Relaxed structures from a DFT study of a free-standing (-111) film of 6 cation layers cut from monoclinic (P21/c) ZrO2; bare, doped with 1 Sr for Zr and 1 O vacancy per 44 Å² cell

They can include metastable forms, forms that only their symmetry keeps from distorting, and reference structures, such as a clean host or a free molecule. Many lattices were held, and may come from another functional. Learned potentials proposed many of the starting structures, and made any amorphous part.

A film (47 O, 1 Sr and 23 Zr atoms), relaxed in r2SCAN+rVV10:
71
Lattice="6.7597 0 0 3.2553 6.5656 0 0 0 32" pbc="T T F"
O 8.551 4.432 7.023
O 5.565 3.562 7.459
O 0.291 0.203 7.557
O 3.394 2.386 7.909
Zr 3.562 4.517 7.906
O 4.031 0.009 8.196
Zr 5.406 1.605 8.175
Zr 7.18 4.507 8.449
Zr 2.077 0.897 8.454
O 7.372 2.345 8.968
O 5.172 5.47 9.167
O 2.376 4.608 9.519
O 5.151 1.912 10.145
O 2.363 1.174 10.533
O 6.924 4.301 10.754
Zr 7.132 2.107 11.082
O 0.174 0.052 11.212
Zr 5.4 5.676 11.314
Zr 8.879 5.051 11.508
O 4.087 4.135 11.652
Zr 3.864 2.104 11.78
O 7.368 6.469 12.089
O 1.893 3.011 12.29
O 5.816 2.228 12.655
O 5.18 6.131 13.342
O 9.119 5.312 13.721
O 3.638 1.884 13.924
Zr 7.13 6.232 14.243
O 6.926 4.193 14.371
Zr 2.129 3.3 14.514
Zr 5.619 2.628 14.669
O 7.579 1.733 14.794
Zr 3.874 6.259 14.921
O 4.117 4.045 15.257
O 5.388 0.613 15.452
O 5.832 6.371 15.836
O 1.918 3.711 16.508
O 5.873 2.897 16.887
O 3.638 6.039 17.082
Zr 3.891 3.825 17.406
O 3.682 1.785 17.564
Zr 5.641 0.883 17.671
Zr 2.367 0.211 17.841
O 7.587 5.887 17.969
Zr 7.368 3.848 18.105
O 0.863 1.63 18.436
O 5.392 4.768 18.613
O 2.577 3.964 18.981
O 5.457 1.268 19.695
O 2.603 0.492 20.07
O 7.146 3.617 20.261
Zr 7.376 1.404 20.589
O 3.696 5.942 20.791
Zr 5.645 5.043 20.911
Zr 2.388 4.356 20.976
O 4.322 3.456 21.094
Zr 4.114 1.432 21.243
O 7.697 5.805 21.51
O 2.107 2.331 21.804
O 6.105 1.645 22.262
O 5.584 5.341 22.892
O 2.509 4.516 23.163
O 3.813 1.12 23.295
Zr 7.531 5.528 23.622
Zr 2.36 2.533 23.935
Zr 5.772 1.923 24.251
O 7.11 3.687 24.439
O 1.051 1.267 24.692
Sr 4.1 5.447 24.781
O 5.415 0.024 24.963
O 4.093 2.99 24.977

A film (47 O, 1 Sr and 23 Zr atoms), relaxed in r2SCAN+rVV10:
71
Lattice="6.7597 0 0 3.2553 6.5656 0 0 0 32" pbc="T T F"
O 8.548 4.395 6.981
O 5.561 3.527 7.416
O 0.288 0.167 7.515
O 3.391 2.352 7.873
Zr 3.557 4.481 7.866
Zr 5.404 1.57 8.133
O 7.282 6.54 8.148
Zr 2.074 0.86 8.41
Zr 7.175 4.473 8.406
O 7.369 2.309 8.925
O 5.17 5.435 9.126
O 2.371 4.574 9.479
O 5.148 1.876 10.103
O 2.36 1.139 10.49
O 6.919 4.265 10.713
Zr 7.13 2.072 11.038
O 0.171 0.015 11.167
Zr 5.397 5.642 11.275
Zr 8.874 5.019 11.47
O 4.085 4.1 11.618
Zr 3.863 2.067 11.736
O 7.362 6.433 12.048
O 1.89 2.975 12.246
O 5.814 2.183 12.612
O 5.174 6.108 13.304
O 9.114 5.283 13.679
O 3.634 1.847 13.881
Zr 7.122 6.198 14.21
O 6.919 4.157 14.311
Zr 2.125 3.266 14.461
Zr 5.615 2.592 14.622
O 7.578 1.703 14.765
Zr 3.871 6.228 14.885
O 4.113 4.013 15.2
O 5.386 0.58 15.412
O 5.829 6.32 15.812
O 1.913 3.711 16.447
O 5.859 2.883 16.836
O 3.633 6.005 17.047
Zr 3.892 3.803 17.342
O 3.67 1.756 17.48
Zr 5.632 0.854 17.636
Zr 2.358 0.206 17.82
Zr 7.36 3.815 18.035
O 7.582 5.862 17.964
O 0.848 1.613 18.37
O 5.383 4.745 18.593
O 2.575 3.898 18.908
O 5.42 1.275 19.638
O 2.602 0.501 20.069
O 7.134 3.606 20.192
Zr 7.343 1.405 20.58
O 3.691 5.907 20.644
Zr 5.623 5.033 20.811
Zr 2.363 4.345 20.865
O 4.315 3.458 21.06
Zr 4.173 1.437 21.278
O 7.591 5.752 21.495
O 2.093 2.385 21.821
O 6.103 1.488 22.147
O 2.619 4.706 22.963
O 5.475 5.256 22.971
O 3.794 1.119 23.378
Zr 7.527 5.573 23.587
Zr 2.311 2.537 23.939
Zr 3.887 5.503 24.317
O 7.44 3.717 24.411
Sr 5.748 2.063 24.584
O 1.339 0.908 24.667
O 3.788 3.579 25.019
O 8.856 6.237 24.96

A film (47 O, 1 Sr and 23 Zr atoms), relaxed in r2SCAN+rVV10:
71
Lattice="6.7597 0 0 3.2553 6.5656 0 0 0 32.3" pbc="T T F"
O 8.547 4.403 7.007
O 5.561 3.531 7.44
O 0.287 0.17 7.545
O 3.391 2.351 7.889
Zr 3.557 4.482 7.89
Zr 5.405 1.574 8.158
O 7.286 6.543 8.191
Zr 2.074 0.865 8.439
Zr 7.175 4.475 8.434
O 7.368 2.314 8.948
O 5.169 5.437 9.15
O 2.375 4.562 9.505
O 5.146 1.894 10.126
O 2.358 1.149 10.515
O 6.919 4.27 10.737
Zr 7.128 2.078 11.063
O 0.167 0.02 11.175
Zr 5.395 5.649 11.295
Zr 8.873 5.026 11.491
O 4.087 4.109 11.654
Zr 3.861 2.076 11.759
O 7.36 6.442 12.062
O 1.89 2.984 12.274
O 5.815 2.178 12.639
O 5.169 6.139 13.317
O 9.108 5.303 13.695
O 3.63 1.856 13.902
Zr 7.122 6.214 14.222
O 6.918 4.168 14.308
Zr 2.123 3.28 14.482
Zr 5.606 2.617 14.645
O 7.582 1.724 14.818
Zr 3.863 6.238 14.898
O 4.1 4.031 15.207
O 5.386 0.6 15.432
O 5.826 6.295 15.818
O 1.913 3.782 16.474
O 5.838 2.937 16.844
O 3.62 6.011 17.06
O 3.647 1.774 17.401
Zr 3.879 3.829 17.383
Zr 5.628 0.895 17.634
Zr 2.333 0.247 17.793
Zr 7.371 3.817 18.036
O 7.605 5.891 18.015
O 0.833 1.653 18.284
O 5.368 4.762 18.613
O 2.629 3.865 19.023
O 5.264 1.457 19.624
O 2.675 0.458 20.008
O 7.159 3.829 20.192
Sr 7.373 1.49 20.806
Zr 5.747 5.161 20.762
O 3.79 5.655 20.767
Zr 8.985 4.547 20.932
Zr 4.114 1.387 21.205
O 7.634 5.965 21.643
O 2.582 2.695 21.715
O 5.581 2.541 22.145
O 5.491 5.312 22.824
O 2.438 4.733 23.183
O 3.797 1.197 23.449
O 0.918 1.201 23.537
Zr 2.39 2.762 23.823
Zr 7.275 5.7 24.007
Zr 5.731 2.16 24.09
Zr 4.099 5.759 24.255
O 7.283 3.575 24.518
O 4.135 3.474 24.73
O 5.718 0.172 24.863
O 5.764 5.981 25.293

A film (47 O, 1 Sr and 23 Zr atoms), relaxed in r2SCAN+rVV10:
71
Lattice="6.7597 0 0 3.2553 6.5656 0 0 0 32" pbc="T T F"
O 8.566 4.391 7.001
O 5.578 3.526 7.438
O 0.304 0.175 7.537
O 3.408 2.364 7.927
Zr 3.573 4.487 7.887
O 7.292 6.545 8.146
Zr 5.421 1.573 8.156
Zr 2.089 0.862 8.438
Zr 7.191 4.48 8.426
O 7.386 2.314 8.955
O 5.186 5.438 9.148
O 2.379 4.609 9.493
O 5.17 1.852 10.131
O 2.379 1.132 10.519
O 6.937 4.268 10.734
Zr 7.145 2.071 11.066
O 0.193 0.019 11.222
Zr 5.416 5.639 11.304
Zr 8.892 5.017 11.488
O 4.093 4.094 11.606
Zr 3.885 2.067 11.761
O 7.384 6.429 12.081
O 1.908 2.976 12.265
O 5.825 2.223 12.639
O 5.203 6.046 13.338
O 9.131 5.267 13.709
O 3.658 1.829 13.902
Zr 7.145 6.184 14.238
O 6.947 4.151 14.415
Zr 2.15 3.245 14.471
O 7.581 1.672 14.716
Zr 5.639 2.569 14.671
Zr 3.887 6.211 14.914
O 4.138 3.993 15.236
O 5.399 0.56 15.474
O 5.841 6.39 15.828
O 1.954 3.523 16.468
O 5.886 2.821 16.919
O 3.651 5.979 17.065
Zr 3.893 3.757 17.396
Zr 5.663 0.789 17.736
O 3.763 1.702 17.713
Zr 2.375 0.181 17.836
O 7.571 5.789 17.93
Zr 7.449 3.751 18.085
O 0.827 1.545 18.485
O 5.354 4.771 18.672
O 2.591 3.87 18.863
O 5.598 0.716 19.909
O 2.564 0.463 20.039
O 7.102 3.493 20.22
Zr 7.483 1.469 20.708
Zr 5.696 4.949 20.768
Sr 2.404 4.75 21
O 4.487 3.401 21.139
Zr 4.113 1.413 21.338
O 2.186 2.342 21.884
O 7.178 5.774 21.92
O 4.367 6.082 22.016
O 6.08 1.578 22.277
O 3.875 1.256 23.438
O 2.471 4.732 23.397
Zr 2.392 2.735 23.9
Zr 7.441 5.721 24.001
O 7.144 3.645 24.116
Zr 4.026 5.888 24.13
Zr 5.777 2.13 24.22
O 1.054 1.322 24.513
O 4.202 3.419 24.731
O 5.694 0.145 24.999
O 5.769 5.733 24.989

A film (47 O, 1 Sr and 23 Zr atoms), relaxed in r2SCAN+rVV10:
71
Lattice="6.7597 0 0 3.2553 6.5656 0 0 0 32.5" pbc="T T F"
O 8.639 4.392 7.022
O 5.653 3.523 7.458
O 0.38 0.162 7.556
O 3.484 2.347 7.913
Zr 3.648 4.478 7.905
Zr 5.496 1.567 8.175
O 7.376 6.536 8.193
Zr 7.267 4.468 8.449
Zr 2.165 0.858 8.452
O 7.46 2.305 8.965
O 5.264 5.431 9.166
O 2.465 4.563 9.52
O 5.241 1.876 10.144
O 2.452 1.139 10.532
O 7.013 4.257 10.754
Zr 7.223 2.067 11.081
O 0.263 0.008 11.197
Zr 5.49 5.637 11.31
Zr 8.968 5.014 11.511
O 4.18 4.094 11.662
Zr 3.956 2.063 11.777
O 7.455 6.428 12.078
O 1.984 2.971 12.298
O 5.911 2.168 12.655
O 5.266 6.11 13.335
O 9.205 5.281 13.716
O 3.726 1.842 13.919
Zr 7.212 6.194 14.24
O 7.018 4.147 14.346
Zr 2.22 3.262 14.503
Zr 5.703 2.593 14.665
O 0.92 1.702 14.828
Zr 3.967 6.219 14.923
O 4.195 4.011 15.233
O 5.472 0.571 15.453
O 5.932 6.291 15.837
O 2.008 3.75 16.524
O 5.957 2.856 16.843
O 3.709 6.027 17.075
O 3.728 1.741 17.445
Zr 3.975 3.791 17.411
Zr 5.694 0.862 17.647
Zr 2.425 0.198 17.846
Zr 7.436 3.829 18.044
O 7.714 5.886 18.128
O 0.863 1.607 18.414
O 5.532 4.742 18.408
O 2.923 3.953 19.162
O 5.377 1.541 19.668
O 2.512 0.534 20.018
O 7.333 3.577 20.117
Zr 7.403 1.486 20.546
Sr 5.383 4.664 20.826
O 3.377 6.145 20.869
Zr 8.929 4.544 21.034
Zr 4.072 1.145 21.222
O 2.428 2.494 21.702
O 7.475 5.779 21.66
O 5.875 2.148 22.08
O 5.413 5.211 23.076
O 2.527 4.605 23.157
O 3.866 1.126 23.381
O 1.004 1.081 23.874
Zr 2.418 2.641 23.856
Zr 5.806 1.96 24.109
Zr 7.208 5.565 24.081
O 7.295 3.49 24.488
Zr 4.131 5.598 24.478
O 4.142 3.294 24.812
O 5.68 0.037 24.909
O 5.844 5.867 25.478

A film (47 O, 1 Sr and 23 Zr atoms), relaxed in r2SCAN+rVV10:
71
Lattice="6.7597 0 0 3.2553 6.5656 0 0 0 32.3" pbc="T T F"
O 8.642 4.467 6.985
O 5.652 3.601 7.423
O 0.383 0.231 7.529
O 3.485 2.416 7.87
Zr 3.652 4.551 7.867
Zr 5.496 1.641 8.142
O 4.125 0.041 8.175
Zr 2.167 0.933 8.426
Zr 7.271 4.538 8.413
O 7.457 2.378 8.928
O 5.263 5.504 9.143
O 2.472 4.623 9.483
O 5.237 1.958 10.11
O 2.447 1.217 10.501
O 7.011 4.332 10.714
Zr 7.211 2.141 11.052
O 0.264 0.079 11.167
Zr 5.491 5.715 11.273
Zr 8.96 5.085 11.465
O 4.185 4.177 11.644
Zr 3.959 2.14 11.755
O 7.445 6.505 12.032
O 1.975 3.042 12.262
O 5.912 2.232 12.629
O 5.27 6.233 13.336
O 9.198 5.333 13.64
O 3.704 1.942 13.889
O 6.977 4.218 14.237
Zr 7.225 6.264 14.21
Zr 2.18 3.339 14.459
Zr 5.671 2.689 14.663
Zr 3.912 6.305 14.822
O 0.954 1.795 14.93
O 5.53 0.664 15.19
O 4.107 4.097 15.221
O 6.245 6.41 16.012
O 8.61 4.033 16.453
O 5.766 3.019 16.817
O 3.834 6.089 16.9
Zr 3.865 3.979 17.367
Sr 5.387 0.608 17.612
O 3.373 2.058 17.676
Zr 2.184 0.429 17.821
Zr 7.303 3.701 18.027
O 7.504 1.733 18.471
O 5.637 4.982 18.516
O 2.347 4.623 18.84
O 5.393 1.201 19.862
O 2.534 0.555 20.018
O 7.121 3.655 20.209
Zr 7.256 1.476 20.631
O 4.189 3.532 20.755
Zr 5.596 5.092 20.824
O 3.675 6.033 20.925
Zr 2.284 4.485 20.97
Zr 4.053 1.486 21.271
O 7.508 5.832 21.605
O 2.088 2.446 21.799
O 5.976 1.918 22.235
O 5.38 5.211 22.853
O 2.495 4.63 23.158
O 3.812 1.183 23.391
Zr 2.342 2.657 23.894
Zr 7.269 5.572 23.922
O 1.011 1.085 24.164
Zr 5.775 1.947 24.213
O 7.228 3.517 24.415
Zr 4.119 5.569 24.409
O 4.116 3.335 24.816
O 8.889 6.548 24.903
O 5.863 5.753 25.315

A film (47 O, 1 Sr and 23 Zr atoms), relaxed in r2SCAN+rVV10:
71
Lattice="6.7597 0 0 3.2553 6.5656 0 0 0 32.3" pbc="T T F"
O 8.566 4.333 7.023
O 5.58 3.46 7.459
O 0.306 0.098 7.566
O 3.41 2.278 7.903
Zr 3.577 4.411 7.905
Zr 5.424 1.502 8.182
O 7.308 6.471 8.222
Zr 2.091 0.797 8.461
Zr 7.195 4.401 8.452
O 7.384 2.241 8.97
O 5.19 5.366 9.17
O 2.397 4.483 9.521
O 5.165 1.831 10.151
O 2.374 1.084 10.536
O 6.939 4.194 10.753
Zr 7.144 2.006 11.092
O 3.443 6.512 11.184
Zr 5.418 5.578 11.307
Zr 8.891 4.954 11.501
O 4.111 4.042 11.68
Zr 3.878 2.006 11.785
O 7.381 6.372 12.062
O 1.912 2.918 12.299
O 5.83 2.088 12.672
O 5.2 6.102 13.331
O 9.116 5.257 13.7
O 3.642 1.773 13.929
Zr 7.158 6.149 14.23
O 6.925 4.096 14.276
Zr 2.141 3.222 14.508
Zr 5.609 2.568 14.673
O 0.861 1.646 14.854
Zr 3.892 6.143 14.88
O 4.11 3.978 15.16
O 5.386 0.518 15.475
O 5.915 6.186 15.879
O 8.535 3.758 16.488
O 5.954 2.767 16.889
O 3.686 6.179 17.033
O 3.811 1.412 17.618
Zr 5.753 0.9 17.65
Sr 3.876 3.824 17.674
Zr 2.26 0.282 17.766
Zr 7.372 3.772 18.069
O 0.933 1.741 18.517
O 5.817 5.033 18.583
O 8.806 5.004 18.926
O 5.508 1.213 19.71
O 2.569 0.556 20.101
O 7.142 3.598 20.304
O 4.172 3.539 20.508
Zr 7.391 1.478 20.658
Zr 5.65 5.09 20.812
Zr 2.294 4.544 20.944
O 3.725 6.042 20.991
Zr 4.113 1.501 21.204
O 7.553 5.876 21.603
O 2.199 2.483 21.78
O 5.987 1.928 22.165
O 5.447 5.101 22.844
O 2.519 4.637 23.155
O 3.862 1.19 23.342
Zr 2.393 2.66 23.869
Zr 7.32 5.572 23.896
O 1.048 1.065 24.007
Zr 5.814 1.949 24.157
O 7.281 3.502 24.421
Zr 4.168 5.573 24.365
O 4.162 3.33 24.789
O 5.685 0.005 24.878
O 5.902 5.795 25.277

A film (47 O, 1 Sr and 23 Zr atoms), relaxed in r2SCAN+rVV10:
71
Lattice="6.7597 0 0 3.2553 6.5656 0 0 0 32.4" pbc="T T F"
O 8.621 4.417 7.007
O 5.647 3.535 7.442
O 0.363 0.174 7.527
O 3.481 2.336 7.826
Zr 3.632 4.477 7.886
Zr 5.499 1.577 8.147
O 7.386 6.548 8.24
Zr 2.157 0.871 8.41
Zr 7.26 4.475 8.444
O 7.451 2.314 8.927
O 5.239 5.439 9.141
O 2.482 4.514 9.513
O 5.229 1.959 10.131
O 2.448 1.137 10.47
O 6.986 4.301 10.72
O 0.211 0.018 11.093
Zr 7.221 2.078 11.052
Zr 5.447 5.67 11.264
Zr 8.926 5.035 11.509
Zr 3.936 2.105 11.709
O 4.209 4.147 11.787
O 2.019 2.991 12.074
O 7.358 6.452 12.064
O 6.102 2.227 12.769
O 5.098 6.394 13.308
O 9.021 5.358 13.671
O 3.811 1.854 13.784
Zr 7.123 6.312 14.195
Sr 1.886 2.953 14.495
O 6.629 4.379 14.477
Zr 5.429 2.777 14.67
Zr 3.808 6.035 14.873
O 4.01 4.074 15.329
O 5.674 0.776 15.352
O 2.387 0.335 15.71
O 1.885 3.621 16.701
O 5.829 2.909 16.877
O 3.623 6.027 17.072
Zr 3.764 3.841 17.511
Zr 5.619 0.908 17.68
O 3.687 1.814 17.72
O 7.494 5.909 17.673
Zr 2.321 0.244 17.803
Zr 7.334 3.877 18.141
O 0.812 1.631 18.462
O 5.364 4.821 18.648
O 2.494 4.155 19.079
O 5.423 1.122 19.719
O 2.569 0.481 20.078
O 7.093 3.579 20.297
Zr 7.356 1.376 20.599
Zr 5.591 5.007 20.882
O 3.657 5.935 20.887
O 4.271 3.413 21.066
Zr 2.305 4.38 21.111
Zr 4.092 1.373 21.296
O 7.543 5.744 21.649
O 2.1 2.314 21.858
O 6.051 1.638 22.226
O 5.372 5.298 22.907
O 2.537 4.55 23.253
O 3.846 1.109 23.409
Zr 2.386 2.556 23.946
Zr 7.292 5.505 23.972
Zr 5.813 1.853 24.209
O 7.215 3.44 24.301
O 1.063 1.036 24.383
Zr 4.156 5.496 24.494
O 4.171 3.239 24.844
O 8.908 6.474 24.943
O 5.916 5.622 25.393
